Relaxed structures from a DFT study of C on As's site at the Ga core of the perfect 60° dislocation in GaAs (F-43m)

They can include metastable forms and reference structures, such as a clean host or a free molecule. Learned potentials proposed many of the starting structures, and made any amorphous part.

The defect in the dipole's cell (As287CGa288, charge +1), relaxed in r2SCAN:
576
Lattice="18.9511 -19.7375 -0.8986 22.6495 19.7375 0.508 0 0 16.0337" pbc="T T T"
As 24.825 -0.433 -0.245
As 23.03 -3.706 0.01
Ga 18.343 -2.882 -0.002
Ga 25.334 -2.863 0.007
Ga 23.188 -6.169 0.141
As 16.105 -3.755 0.088
As 20.633 -16.861 0.221
Ga 23.02 -16.026 0.214
As 23.187 -13.56 0.241
As 25.606 -10.279 0.232
Ga 20.932 -9.449 0.226
As 20.882 -6.989 0.165
As 27.956 -6.931 0.202
Ga 16.269 -6.196 0.227
As 30.337 -3.48 0.156
Ga 16.12 -16.021 0.288
As 16.273 -13.572 0.338
Ga 25.553 -12.771 0.255
Ga 18.582 -12.735 0.275
As 18.626 -10.281 0.273
Ga 27.952 -9.454 0.271
Ga 30.3 -6.038 0.265
Ga 14.057 -9.484 0.395
As 14.01 -7.06 0.397
Ga 11.645 -3.013 0.424
As 11.138 -0.638 0.388
As 11.77 -10.299 0.52
Ga 32.828 -2.814 0.506
Ga 9.476 -6.363 0.629
As 7.162 -7.039 0.733
As 40.403 -0.439 0.677
Ga 35.924 0.472 0.734
As 9.471 -3.981 0.752
As 33.429 -0.35 0.773
Ga 5.165 -2.857 0.884
Ga 29.962 1.372 0.897
As 36.441 2.886 0.865
Ga 31.803 3.959 1.021
Ga 34.412 7.028 0.972
As 5.701 -0.441 1.08
Ga 8.131 0.329 1.073
Ga 1.186 0.442 1.057
As 8.821 2.74 1.142
C 29.93 3.285 1.138
As 32.095 6.345 1.078
Ga 27.584 7.085 1.246
Ga 29.814 10.293 1.173
Ga 11.361 3.443 1.266
As 11.318 5.994 1.25
As 25.336 6.18 1.344
Ga 13.656 6.91 1.325
As 13.66 9.432 1.273
As 27.526 9.501 1.264
Ga 16.004 10.259 1.348
Ga 25.332 13.583 1.346
Ga 25.469 3.727 1.4
As 18.413 6.149 1.404
Ga 20.719 6.978 1.399
As 20.674 9.44 1.376
Ga 22.978 10.277 1.352
As 23.027 12.734 1.386
As 16.062 12.752 1.356
Ga 18.422 13.548 1.403
As 25.498 16.036 1.428
As 14.452 -0.544 1.544
As 16.264 2.831 1.458
As 23.23 2.862 1.497
Ga 18.567 3.683 1.485
As 18.61 16.017 1.467
Ga 20.988 16.858 1.475
As 21.382 -0.44 1.742
As 28.433 -0.296 1.708
Ga 16.683 0.383 1.663
Ga 23.637 0.428 1.726
As 19.53 -3.715 2.023
Ga 21.805 -2.879 1.982
As 26.645 -3.61 2.057
Ga 14.937 -2.928 2.074
Ga 29.016 -2.769 2.091
Ga 19.533 -16.017 2.234
Ga 22.044 -12.728 2.247
As 22.101 -10.26 2.232
Ga 24.434 -9.443 2.226
As 17.426 -7.011 2.231
As 24.409 -6.958 2.16
Ga 19.705 -6.169 2.16
Ga 26.74 -6.113 2.183
As 17.187 -16.878 2.276
As 19.71 -13.559 2.271
As 29.119 -10.328 2.293
Ga 17.485 -9.456 2.281
As 31.477 -6.907 2.306
Ga 15.18 -12.72 2.356
As 15.197 -10.288 2.383
Ga 12.873 -6.259 2.418
As 12.753 -3.847 2.406
Ga 10.639 -9.513 2.547
Ga 33.852 -6.144 2.458
As 34.006 -3.65 2.514
As 10.616 -7.116 2.605
Ga 36.444 -2.875 2.581
As 36.95 -0.439 2.721
Ga 39.348 0.428 2.695
Ga 6.072 -6.203 2.762
Ga 8.458 -3.094 2.799
Ga 32.992 0.817 2.84
As 6.154 -3.773 2.864
Ga 28.962 3.797 2.856
Ga 35.412 3.822 2.862
As 33.058 3.187 2.961
As 35.528 6.233 2.957
As 9.044 -0.727 3.101
As 2.257 -0.419 3.055
Ga 4.641 0.435 3.082
As 5.198 2.861 3.114
Ga 7.652 3.615 3.142
Ga 30.98 7.142 3.092
As 7.759 6.107 3.164
As 28.754 6.226 3.183
Ga 10.141 6.878 3.234
As 30.965 9.536 3.157
As 12.673 2.701 3.308
Ga 24.175 7.002 3.346
As 24.118 9.452 3.347
Ga 12.49 10.298 3.257
Ga 26.398 10.306 3.283
As 26.425 12.741 3.336
Ga 13.149 0.23 3.428
As 26.725 2.958 3.36
Ga 14.997 3.629 3.42
As 14.885 6.115 3.353
As 21.894 6.159 3.406
Ga 17.212 6.959 3.396
As 17.183 9.438 3.362
Ga 19.512 10.257 3.381
As 19.57 12.725 3.404
Ga 21.9 13.559 3.4
Ga 24.427 16.884 3.448
As 19.782 2.857 3.514
Ga 22.055 3.704 3.484
As 22.089 16.019 3.469
As 17.91 -0.446 3.714
As 24.905 -0.41 3.741
Ga 20.171 0.411 3.703
Ga 27.133 0.557 3.659
As 23.038 -3.695 4.013
Ga 18.344 -2.879 4.004
Ga 25.344 -2.849 4.016
Ga 23.193 -6.162 4.147
As 16.107 -3.751 4.096
As 20.636 -16.862 4.229
Ga 23.021 -16.026 4.222
As 23.188 -13.559 4.25
As 25.608 -10.277 4.24
Ga 20.933 -9.446 4.233
As 20.885 -6.984 4.171
As 27.96 -6.925 4.212
Ga 16.273 -6.19 4.235
As 30.338 -3.456 4.194
Ga 16.096 -16.023 4.282
As 16.27 -13.573 4.345
Ga 25.554 -12.77 4.262
Ga 18.58 -12.735 4.281
As 18.626 -10.28 4.28
Ga 27.954 -9.449 4.277
Ga 30.301 -6.018 4.278
Ga 14.071 -9.472 4.404
As 14.016 -7.051 4.405
Ga 11.645 -3.015 4.431
As 11.137 -0.64 4.397
As 11.786 -10.277 4.53
Ga 32.845 -2.783 4.505
Ga 9.475 -6.367 4.637
As 7.16 -7.044 4.742
As 40.413 -0.44 4.689
Ga 35.927 0.468 4.744
As 9.47 -3.985 4.76
As 33.463 -0.345 4.837
As 36.411 2.892 4.849
Ga 5.163 -2.857 4.894
Ga 34.437 7.058 4.988
As 5.696 -0.44 5.091
Ga 8.128 0.329 5.083
Ga 1.19 0.441 5.067
As 29.89 3.098 5.061
Ga 32.102 3.987 5.086
As 32.127 6.374 5.072
As 8.82 2.74 5.152
Ga 27.594 7.03 5.204
Ga 29.813 10.288 5.181
Ga 11.362 3.443 5.275
As 11.318 5.994 5.259
As 25.333 6.185 5.344
Ga 13.656 6.91 5.334
As 13.66 9.433 5.284
As 27.538 9.462 5.25
Ga 25.511 3.745 5.367
As 18.415 6.149 5.413
Ga 20.721 6.979 5.407
As 20.673 9.442 5.386
Ga 16.004 10.26 5.359
Ga 22.978 10.276 5.359
As 23.026 12.735 5.396
As 16.062 12.752 5.369
Ga 18.423 13.548 5.412
Ga 25.331 13.585 5.357
As 25.495 16.038 5.44
As 16.265 2.831 5.467
As 23.264 2.866 5.481
Ga 18.568 3.683 5.494
As 18.612 16.016 5.479
Ga 20.99 16.859 5.485
As 14.452 -0.544 5.553
As 21.397 -0.435 5.737
As 28.303 -0.356 5.738
Ga 16.684 0.383 5.671
Ga 23.66 0.428 5.701
As 19.533 -3.711 6.029
Ga 21.809 -2.875 5.986
As 26.613 -3.658 6.064
Ga 14.937 -2.928 6.082
Ga 28.95 -2.769 6.121
Ga 30.266 0.939 6.08
Ga 19.522 -16.02 6.237
As 22.094 -10.268 6.24
Ga 24.425 -9.455 6.234
As 17.429 -7.007 6.239
As 24.394 -6.977 6.168
Ga 19.708 -6.166 6.167
Ga 26.719 -6.14 6.192
As 17.175 -16.877 6.274
As 19.705 -13.563 6.278
Ga 22.038 -12.734 6.254
As 29.118 -10.326 6.301
Ga 17.489 -9.453 6.29
As 31.476 -6.9 6.315
Ga 15.183 -12.717 6.366
As 15.203 -10.285 6.392
Ga 12.873 -6.258 6.427
As 12.753 -3.846 6.414
Ga 33.85 -6.133 6.468
As 34 -3.642 6.524
Ga 10.64 -9.511 6.557
As 10.616 -7.115 6.614
Ga 36.437 -2.871 6.587
As 36.959 -0.438 6.728
Ga 39.344 0.427 6.701
Ga 6.073 -6.206 6.77
Ga 8.458 -3.096 6.806
As 6.154 -3.776 6.871
Ga 32.533 0.769 6.885
Ga 35.458 3.811 6.899
As 33.171 3.107 7.03
As 35.54 6.227 6.966
As 9.045 -0.728 7.108
As 2.25 -0.417 7.072
Ga 4.636 0.435 7.095
As 5.194 2.862 7.124
Ga 28.767 3.9 7.117
Ga 30.998 7.126 7.103
Ga 7.649 3.616 7.151
As 7.758 6.108 7.173
As 28.727 6.303 7.218
Ga 10.14 6.88 7.242
As 30.967 9.525 7.162
As 12.676 2.702 7.317
Ga 12.488 10.303 7.266
Ga 26.409 10.282 7.276
As 26.43 12.724 7.337
Ga 13.151 0.231 7.436
As 26.61 2.907 7.405
Ga 15.001 3.629 7.43
As 14.887 6.116 7.362
As 21.899 6.156 7.411
Ga 17.215 6.96 7.405
Ga 24.178 7 7.357
As 17.183 9.441 7.373
As 24.122 9.449 7.353
Ga 19.512 10.26 7.392
As 19.568 12.729 7.417
Ga 21.899 13.561 7.411
As 19.796 2.858 7.516
Ga 22.075 3.7 7.478
As 22.084 16.022 7.484
Ga 24.423 16.885 7.461
As 17.918 -0.444 7.718
Ga 20.181 0.411 7.703
Ga 27.048 0.491 7.683
As 24.831 -0.438 7.762
As 23.021 -3.711 8.022
Ga 18.346 -2.878 8.011
Ga 25.323 -2.872 8.019
As 16.108 -3.75 8.103
As 20.621 -16.86 8.238
Ga 23.012 -16.027 8.231
As 25.605 -10.28 8.248
Ga 20.93 -9.452 8.242
As 20.878 -6.992 8.18
As 27.957 -6.929 8.22
Ga 16.274 -6.189 8.243
Ga 23.184 -6.174 8.156
As 30.334 -3.447 8.195
Ga 16.116 -16.028 8.301
As 23.184 -13.561 8.258
Ga 25.551 -12.772 8.271
Ga 18.579 -12.737 8.291
As 18.625 -10.283 8.289
Ga 27.952 -9.451 8.286
Ga 30.297 -6.007 8.285
As 16.273 -13.576 8.355
Ga 14.072 -9.47 8.411
As 14.017 -7.05 8.413
Ga 11.645 -3.014 8.44
As 11.138 -0.639 8.404
As 11.788 -10.277 8.538
Ga 32.856 -2.748 8.522
Ga 9.475 -6.365 8.646
As 7.162 -7.047 8.749
As 40.388 -0.433 8.71
Ga 35.896 0.453 8.738
As 9.471 -3.984 8.769
As 33.499 -0.328 8.796
Ga 5.164 -2.858 8.9
As 36.454 2.872 8.876
Ga 34.444 7.058 8.991
As 5.699 -0.442 9.098
Ga 8.13 0.328 9.09
Ga 1.174 0.443 9.083
Ga 32.121 3.993 9.056
As 32.131 6.377 9.09
As 8.82 2.74 9.159
As 29.886 3.135 9.151
Ga 27.575 7.062 9.25
Ga 29.816 10.284 9.188
Ga 11.362 3.444 9.282
As 11.318 5.995 9.267
Ga 13.656 6.912 9.342
As 13.66 9.435 9.29
As 27.531 9.483 9.275
Ga 25.465 3.74 9.412
As 18.419 6.148 9.421
As 25.326 6.182 9.361
Ga 20.726 6.975 9.415
As 20.678 9.438 9.393
Ga 16.002 10.267 9.369
Ga 22.983 10.273 9.368
As 23.028 12.732 9.402
As 16.058 12.761 9.381
Ga 18.418 13.557 9.424
Ga 25.336 13.574 9.36
As 25.498 16.03 9.445
As 16.275 2.832 9.475
As 23.231 2.857 9.509
Ga 18.584 3.682 9.502
As 18.599 16.027 9.495
Ga 20.977 16.864 9.498
As 14.456 -0.542 9.56
As 28.274 -0.369 9.741
Ga 16.689 0.384 9.677
Ga 23.629 0.419 9.726
As 21.375 -0.443 9.754
As 19.526 -3.717 10.039
Ga 21.8 -2.883 9.995
Ga 30.248 0.918 10.021
As 26.601 -3.667 10.069
Ga 14.939 -2.927 10.09
Ga 28.936 -2.778 10.113
As 22.091 -10.271 10.249
Ga 24.422 -9.46 10.242
As 17.425 -7.011 10.248
As 24.388 -6.983 10.176
Ga 19.703 -6.171 10.176
Ga 26.714 -6.147 10.198
As 17.173 -16.879 10.301
Ga 19.521 -16.021 10.256
As 19.703 -13.564 10.289
Ga 22.036 -12.736 10.264
As 29.118 -10.328 10.309
Ga 17.486 -9.456 10.298
As 31.473 -6.901 10.32
Ga 15.18 -12.721 10.372
As 15.201 -10.288 10.4
Ga 12.874 -6.257 10.435
As 12.754 -3.845 10.422
Ga 33.843 -6.124 10.482
As 33.985 -3.627 10.549
Ga 10.641 -9.511 10.565
As 10.617 -7.114 10.623
Ga 36.42 -2.862 10.609
Ga 39.31 0.43 10.73
Ga 6.074 -6.205 10.777
Ga 8.459 -3.094 10.815
As 36.901 -0.423 10.759
Ga 32.514 0.745 10.807
As 6.155 -3.775 10.879
Ga 35.448 3.803 10.893
As 33.161 3.086 11.015
As 35.537 6.222 10.973
As 9.047 -0.727 11.116
As 2.252 -0.42 11.074
Ga 4.637 0.435 11.1
As 5.194 2.861 11.129
Ga 30.999 7.129 11.119
Ga 7.649 3.615 11.157
Ga 28.771 3.897 11.22
As 7.757 6.107 11.18
As 28.728 6.305 11.245
Ga 10.14 6.879 11.25
As 30.967 9.528 11.172
As 12.677 2.702 11.323
Ga 12.487 10.303 11.273
Ga 26.404 10.292 11.301
Ga 13.153 0.231 11.443
As 26.61 2.909 11.431
Ga 15.001 3.629 11.435
As 14.887 6.115 11.368
As 21.898 6.155 11.426
Ga 17.215 6.959 11.411
Ga 24.176 6.999 11.375
As 17.184 9.439 11.378
As 24.121 9.449 11.366
Ga 19.513 10.258 11.397
As 19.57 12.727 11.42
As 26.429 12.73 11.351
Ga 21.9 13.56 11.416
As 19.797 2.858 11.538
Ga 22.077 3.701 11.513
As 22.086 16.02 11.486
Ga 24.425 16.882 11.463
As 17.911 -0.446 11.732
Ga 20.171 0.41 11.72
Ga 27.046 0.493 11.69
As 24.83 -0.438 11.774
As 23.018 -3.713 12.032
Ga 18.345 -2.879 12.022
Ga 25.319 -2.873 12.025
As 16.108 -3.751 12.113
As 20.632 -16.863 12.247
Ga 23.018 -16.028 12.239
As 20.876 -6.994 12.189
As 27.951 -6.937 12.227
Ga 23.182 -6.176 12.164
As 30.31 -3.469 12.196
Ga 16.096 -16.026 12.319
As 23.185 -13.562 12.267
Ga 25.552 -12.774 12.279
Ga 18.576 -12.739 12.3
As 18.622 -10.284 12.299
As 25.604 -10.283 12.257
Ga 20.928 -9.454 12.251
Ga 27.95 -9.456 12.295
Ga 16.274 -6.19 12.252
Ga 30.289 -6.025 12.292
As 16.266 -13.575 12.366
Ga 14.072 -9.471 12.419
As 14.016 -7.05 12.422
Ga 11.646 -3.013 12.448
As 11.14 -0.638 12.411
As 11.788 -10.277 12.546
Ga 32.798 -2.757 12.543
Ga 9.476 -6.365 12.654
As 40.398 -0.439 12.71
As 7.162 -7.043 12.757
As 9.472 -3.983 12.777
As 33.336 -0.297 12.832
Ga 35.832 0.484 12.775
Ga 5.165 -2.857 12.908
As 36.411 2.889 12.902
Ga 32.14 3.984 13.042
Ga 34.439 7.057 12.995
As 5.7 -0.441 13.104
Ga 8.131 0.329 13.098
Ga 1.182 0.44 13.086
As 32.13 6.373 13.102
As 8.82 2.741 13.166
Ga 29.814 10.29 13.196
As 29.904 3.169 13.259
Ga 11.363 3.444 13.29
As 11.317 5.995 13.275
Ga 13.656 6.91 13.348
Ga 27.576 7.054 13.273
As 13.66 9.432 13.296
As 27.533 9.479 13.292
As 18.416 6.148 13.429
As 25.328 6.182 13.378
Ga 20.722 6.978 13.426
As 20.674 9.44 13.401
Ga 16.003 10.261 13.374
Ga 22.979 10.276 13.377
As 23.028 12.734 13.41
As 16.062 12.754 13.382
Ga 18.422 13.551 13.429
Ga 25.333 13.583 13.37
As 16.266 2.831 13.483
As 23.268 2.869 13.539
Ga 18.569 3.682 13.511
Ga 25.519 3.742 13.463
As 18.606 16.019 13.496
As 25.498 16.036 13.452
Ga 20.984 16.858 13.503
As 14.453 -0.544 13.57
As 28.272 -0.383 13.738
Ga 16.685 0.383 13.689
Ga 23.632 0.428 13.735
As 21.379 -0.439 13.766
As 19.529 -3.715 14.05
Ga 21.805 -2.879 14.008
As 26.599 -3.666 14.078
Ga 14.938 -2.928 14.1
Ga 28.938 -2.797 14.122
As 24.389 -6.982 14.185
Ga 19.705 -6.169 14.186
Ga 26.715 -6.149 14.206
Ga 30.154 0.982 14.175
As 17.18 -16.881 14.302
Ga 19.528 -16.021 14.259
As 19.705 -13.564 14.296
Ga 22.038 -12.735 14.272
As 22.092 -10.27 14.258
As 29.118 -10.329 14.318
Ga 17.485 -9.455 14.308
Ga 24.424 -9.459 14.25
As 17.426 -7.01 14.257
As 31.477 -6.91 14.324
Ga 15.178 -12.718 14.383
As 15.198 -10.287 14.41
Ga 12.874 -6.256 14.444
As 12.753 -3.845 14.432
Ga 33.849 -6.137 14.481
As 33.994 -3.641 14.533
Ga 10.643 -9.508 14.573
As 10.618 -7.112 14.632
Ga 36.429 -2.875 14.607
As 36.916 -0.435 14.737
Ga 39.327 0.428 14.721
Ga 6.073 -6.203 14.786
Ga 8.459 -3.094 14.823
As 6.155 -3.773 14.887
Ga 32.56 0.851 14.917
Ga 35.427 3.817 14.933
As 35.531 6.23 14.984
As 9.046 -0.727 15.124
As 2.257 -0.419 15.082
Ga 4.641 0.435 15.108
As 5.198 2.861 15.139
As 33.102 3.177 15.088
Ga 30.992 7.147 15.13
Ga 7.652 3.615 15.167
As 7.758 6.107 15.19
As 30.969 9.541 15.179
As 12.674 2.701 15.333
As 28.735 6.306 15.267
Ga 10.14 6.879 15.259
Ga 12.49 10.296 15.28
Ga 26.399 10.302 15.306
Ga 14.997 3.629 15.445
As 14.885 6.115 15.377
As 21.895 6.157 15.434
Ga 17.213 6.959 15.42
Ga 24.175 7.004 15.388
As 17.183 9.438 15.386
As 24.118 9.453 15.373
Ga 19.512 10.258 15.406
As 19.571 12.725 15.428
As 26.427 12.738 15.358
Ga 21.901 13.559 15.425
Ga 13.15 0.231 15.452
As 19.783 2.856 15.54
As 26.71 2.934 15.475
Ga 22.058 3.702 15.512
Ga 28.935 3.907 15.505
As 22.089 16.019 15.494
Ga 24.427 16.884 15.473
As 17.911 -0.448 15.741
Ga 20.172 0.41 15.731
Ga 27.037 0.491 15.705
